Relaxed surfaces of MoB2 (R-3m)

Miller indices refer to the conventional cell with roughly a = 3.0 Å, c = 20.9 Å. A slab's termination, or an adsorbate's site, needn't be the most stable one. Unless it was free, the lattice is the bulk crystal's, which may come from another functional.

A (10-14) slab with H added as an adsorbate (32 B, 1 H and 16 Mo atoms), relaxed in r2SCAN with the first 24 atoms held:
49
Lattice="6.0284 0 0 0 7.776 0 0 0 22.6406" pbc="T T F"
B 0 6.977 6.151
B 3.014 6.977 6.151
B 0 3.569 6.302
B 3.014 3.569 6.302
Mo 1.507 5.252 6.262
Mo 4.521 5.252 6.262
B 1.507 7.508 6.657
B 4.521 7.508 6.657
B 1.507 3.156 6.989
B 4.521 3.156 6.989
Mo 0 1.39 7.117
Mo 3.014 1.39 7.117
B 1.507 4.573 8.377
B 4.521 4.573 8.377
B 1.507 0.369 8.487
B 4.521 0.369 8.487
Mo 0 6.366 8.459
Mo 3.014 6.366 8.459
B 0 0.768 9.281
B 3.014 0.768 9.281
Mo 1.507 2.568 9.386
Mo 4.521 2.568 9.386
B 0 4.382 9.437
B 3.014 4.382 9.437
B 0 5.725 10.699
B 3.014 5.725 10.695
B 0 1.58 10.842
Mo 1.504 7.548 10.764
Mo 4.524 7.547 10.764
B 3.014 1.565 10.862
B 1.502 1.957 11.662
B 4.526 1.957 11.662
Mo 0 3.742 11.684
Mo 3.014 3.745 11.683
B 1.505 5.537 11.767
B 4.523 5.537 11.767
Mo 3.014 0.933 13.024
Mo 0 0.924 13.064
B 1.503 6.909 13.064
B 4.525 6.909 13.064
B 1.51 2.614 13.469
B 4.519 2.614 13.469
B 3.014 6.561 13.835
Mo 1.527 4.865 13.878
Mo 4.502 4.865 13.878
B 3.014 3.149 13.983
B 0 3.175 13.972
B 0 6.691 13.986
H 0 7.706 14.799

A (10-14) slab with H added as an adsorbate (32 B, 1 H and 16 Mo atoms), relaxed in r2SCAN with the first 24 atoms held:
49
Lattice="6.0284 0 0 0 7.776 0 0 0 22.6406" pbc="T T F"
B 0 6.977 6.151
B 3.014 6.977 6.151
B 0 3.569 6.302
B 3.014 3.569 6.302
Mo 1.507 5.252 6.262
Mo 4.521 5.252 6.262
B 1.507 7.508 6.657
B 4.521 7.508 6.657
B 1.507 3.156 6.989
B 4.521 3.156 6.989
Mo 0 1.39 7.117
Mo 3.014 1.39 7.117
B 1.507 4.573 8.377
B 4.521 4.573 8.377
B 1.507 0.369 8.487
B 4.521 0.369 8.487
Mo 0 6.366 8.459
Mo 3.014 6.366 8.459
B 0 0.768 9.281
B 3.014 0.768 9.281
Mo 1.507 2.568 9.386
Mo 4.521 2.568 9.386
B 0 4.382 9.437
B 3.014 4.382 9.437
B 0 5.729 10.703
B 3.014 5.733 10.701
Mo 1.509 7.542 10.755
Mo 4.519 7.542 10.755
B 0 1.564 10.858
B 3.014 1.569 10.856
B 1.508 1.969 11.648
B 4.521 1.969 11.648
Mo 0 3.746 11.695
Mo 3.014 3.755 11.692
B 1.505 5.539 11.763
B 4.523 5.539 11.763
Mo 0 0.931 13.018
Mo 3.014 0.947 13.017
B 1.513 6.963 13.139
B 4.516 6.963 13.139
B 1.517 2.619 13.413
B 4.512 2.619 13.413
B 0 6.575 13.832
Mo 1.544 4.888 13.894
Mo 4.485 4.888 13.894
B 3.014 6.552 13.867
B 0 3.085 13.985
B 3.014 3.128 13.987
H 0 3.932 14.986

A (10-14) slab with S added as an adsorbate (32 B, 16 Mo and 1 S atoms), relaxed in r2SCAN with the first 24 atoms held:
49
Lattice="6.0284 0 0 0 7.776 0 0 0 22.6406" pbc="T T F"
B 0 6.977 6.151
B 3.014 6.977 6.151
B 0 3.569 6.302
B 3.014 3.569 6.302
Mo 1.507 5.252 6.262
Mo 4.521 5.252 6.262
B 1.507 7.508 6.657
B 4.521 7.508 6.657
B 1.507 3.156 6.989
B 4.521 3.156 6.989
Mo 0 1.39 7.117
Mo 3.014 1.39 7.117
B 1.507 4.573 8.377
B 4.521 4.573 8.377
B 1.507 0.369 8.487
B 4.521 0.369 8.487
Mo 0 6.366 8.459
Mo 3.014 6.366 8.459
B 0 0.768 9.281
B 3.014 0.768 9.281
Mo 1.507 2.568 9.386
Mo 4.521 2.568 9.386
B 0 4.382 9.437
B 3.014 4.382 9.437
B 0 5.734 10.707
B 3.014 5.725 10.704
Mo 1.502 7.543 10.769
Mo 4.527 7.543 10.769
B 0 1.574 10.855
B 3.014 1.561 10.851
B 1.509 1.975 11.649
B 4.52 1.975 11.649
Mo 3.014 3.73 11.643
Mo 0 3.754 11.689
B 1.509 5.536 11.776
B 4.519 5.536 11.776
Mo 3.014 0.948 13.019
Mo 0 0.979 13.017
B 1.492 6.937 13.101
B 4.536 6.937 13.101
B 1.519 2.643 13.452
B 4.51 2.642 13.452
B 3.014 6.539 13.797
B 0 3.104 13.949
Mo 1.487 4.874 13.939
Mo 4.541 4.874 13.939
B 3.014 3.2 13.991
B 0 6.697 14.013
S 0 5.903 15.657

A (10-14) slab with S added as an adsorbate (32 B, 16 Mo and 1 S atoms), relaxed in r2SCAN with the first 24 atoms held:
49
Lattice="6.0284 0 0 0 7.776 0 0 0 22.6406" pbc="T T F"
B 0 6.977 6.151
B 3.014 6.977 6.151
B 0 3.569 6.302
B 3.014 3.569 6.302
Mo 1.507 5.252 6.262
Mo 4.521 5.252 6.262
B 1.507 7.508 6.657
B 4.521 7.508 6.657
B 1.507 3.156 6.989
B 4.521 3.156 6.989
Mo 0 1.39 7.117
Mo 3.014 1.39 7.117
B 1.507 4.573 8.377
B 4.521 4.573 8.377
B 1.507 0.369 8.487
B 4.521 0.369 8.487
Mo 0 6.366 8.459
Mo 3.014 6.366 8.459
B 0 0.768 9.281
B 3.014 0.768 9.281
Mo 1.507 2.568 9.386
Mo 4.521 2.568 9.386
B 0 4.382 9.437
B 3.014 4.382 9.437
B 0 5.725 10.702
B 3.014 5.736 10.699
Mo 1.511 7.544 10.749
Mo 4.517 7.544 10.749
B 0 1.569 10.859
B 3.014 1.569 10.857
B 1.505 1.962 11.65
B 4.524 1.962 11.65
Mo 0 3.758 11.712
Mo 3.014 3.752 11.683
B 1.497 5.544 11.745
B 4.532 5.544 11.745
Mo 0 0.93 13.02
Mo 3.014 0.936 13.012
B 1.526 6.942 13.134
B 4.502 6.942 13.134
B 1.52 2.629 13.367
B 4.508 2.63 13.367
B 0 6.566 13.753
Mo 1.566 4.873 13.926
Mo 4.462 4.873 13.926
B 3.014 6.537 13.88
B 3.014 3.121 13.981
B 0 2.98 14.109
S 0 4.009 15.64

A (10-14) slab (32 B and 16 Mo atoms), relaxed in HSE06+D4 with the first 24 atoms held:
48
Lattice="6.0284 0 0 0 7.776 0 0 0 22.6406" pbc="T T F"
B 0 6.977 6.151
B 3.014 6.977 6.151
B 0 3.569 6.302
B 3.014 3.569 6.302
Mo 1.507 5.252 6.262
Mo 4.521 5.252 6.262
B 1.507 7.508 6.657
B 4.521 7.508 6.657
B 1.507 3.156 6.989
B 4.521 3.156 6.989
Mo 0 1.39 7.117
Mo 3.014 1.39 7.117
B 1.507 4.573 8.377
B 4.521 4.573 8.377
B 1.507 0.369 8.487
B 4.521 0.369 8.487
Mo 0 6.366 8.459
Mo 3.014 6.366 8.459
B 0 0.768 9.281
B 3.014 0.768 9.281
Mo 1.507 2.568 9.386
Mo 4.521 2.568 9.386
B 0 4.382 9.437
B 3.014 4.382 9.437
B 0 5.751 10.663
B 3.014 5.751 10.663
Mo 1.507 7.559 10.727
Mo 4.521 7.559 10.727
B 0 1.581 10.833
B 3.014 1.581 10.833
B 1.507 1.982 11.61
B 4.521 1.982 11.61
Mo 0 3.762 11.624
Mo 3.014 3.762 11.624
B 1.507 5.541 11.712
B 4.521 5.541 11.712
Mo 0 0.968 12.967
Mo 3.014 0.968 12.967
B 1.507 6.981 13.07
B 4.521 6.981 13.07
B 1.507 2.636 13.387
B 4.521 2.636 13.387
B 0 6.551 13.74
B 3.014 6.551 13.74
Mo 1.507 4.881 13.796
Mo 4.521 4.881 13.796
B 0 3.167 13.909
B 3.014 3.167 13.909

A (10-14) slab with H added as an adsorbate (32 B, 1 H and 16 Mo atoms), relaxed in HSE06+D4 with the first 24 atoms held:
49
Lattice="6.0284 0 0 0 7.776 0 0 0 22.6406" pbc="T T F"
B 0 6.977 6.151
B 3.014 6.977 6.151
B 0 3.569 6.302
B 3.014 3.569 6.302
Mo 1.507 5.252 6.262
Mo 4.521 5.252 6.262
B 1.507 7.508 6.657
B 4.521 7.508 6.657
B 1.507 3.156 6.989
B 4.521 3.156 6.989
Mo 0 1.39 7.117
Mo 3.014 1.39 7.117
B 1.507 4.573 8.377
B 4.521 4.573 8.377
B 1.507 0.369 8.487
B 4.521 0.369 8.487
Mo 0 6.366 8.459
Mo 3.014 6.366 8.459
B 0 0.768 9.281
B 3.014 0.768 9.281
Mo 1.507 2.568 9.386
Mo 4.521 2.568 9.386
B 0 4.382 9.437
B 3.014 4.382 9.437
B 0 5.745 10.659
B 3.014 5.746 10.656
Mo 1.505 7.562 10.735
Mo 4.523 7.562 10.735
B 0 1.597 10.809
B 3.014 1.578 10.835
B 1.503 1.962 11.621
B 4.526 1.962 11.621
Mo 0 3.753 11.625
Mo 3.014 3.757 11.624
B 1.505 5.539 11.715
B 4.524 5.539 11.715
Mo 0 0.933 13.002
Mo 3.014 0.944 12.965
B 1.505 6.927 12.987
B 4.524 6.927 12.987
B 1.51 2.641 13.374
B 4.519 2.641 13.374
B 3.014 6.564 13.746
Mo 1.529 4.882 13.791
Mo 4.499 4.882 13.792
B 0 3.204 13.89
B 3.014 3.181 13.897
B 0 6.702 13.89
H 0 7.723 14.708

A (10-14) slab with S added as an adsorbate (32 B, 16 Mo and 1 S atoms), relaxed in HSE06+D4 with the first 24 atoms held:
49
Lattice="6.0284 0 0 0 7.776 0 0 0 22.6406" pbc="T T F"
B 0 6.977 6.151
B 3.014 6.977 6.151
B 0 3.569 6.302
B 3.014 3.569 6.302
Mo 1.507 5.252 6.262
Mo 4.521 5.252 6.262
B 1.507 7.508 6.657
B 4.521 7.508 6.657
B 1.507 3.156 6.989
B 4.521 3.156 6.989
Mo 0 1.39 7.117
Mo 3.014 1.39 7.117
B 1.507 4.573 8.377
B 4.521 4.573 8.377
B 1.507 0.369 8.487
B 4.521 0.369 8.487
Mo 0 6.366 8.459
Mo 3.014 6.366 8.459
B 0 0.768 9.281
B 3.014 0.768 9.281
Mo 1.507 2.568 9.386
Mo 4.521 2.568 9.386
B 0 4.382 9.437
B 3.014 4.382 9.437
B 3.014 5.743 10.665
B 0 5.755 10.669
Mo 1.501 7.56 10.742
Mo 4.527 7.56 10.742
B 0 1.589 10.824
B 3.014 1.578 10.821
B 1.508 1.983 11.607
B 4.52 1.983 11.607
Mo 3.014 3.739 11.591
Mo 0 3.765 11.63
B 1.509 5.538 11.724
B 4.519 5.538 11.724
Mo 0 0.996 12.965
Mo 3.014 0.966 12.968
B 1.489 6.957 13.019
B 4.539 6.957 13.019
B 1.519 2.683 13.341
B 4.51 2.682 13.341
B 3.014 6.536 13.686
Mo 1.472 4.894 13.85
Mo 4.556 4.894 13.85
B 0 3.141 13.857
B 3.014 3.24 13.903
B 0 6.695 13.914
S 0 5.93 15.561
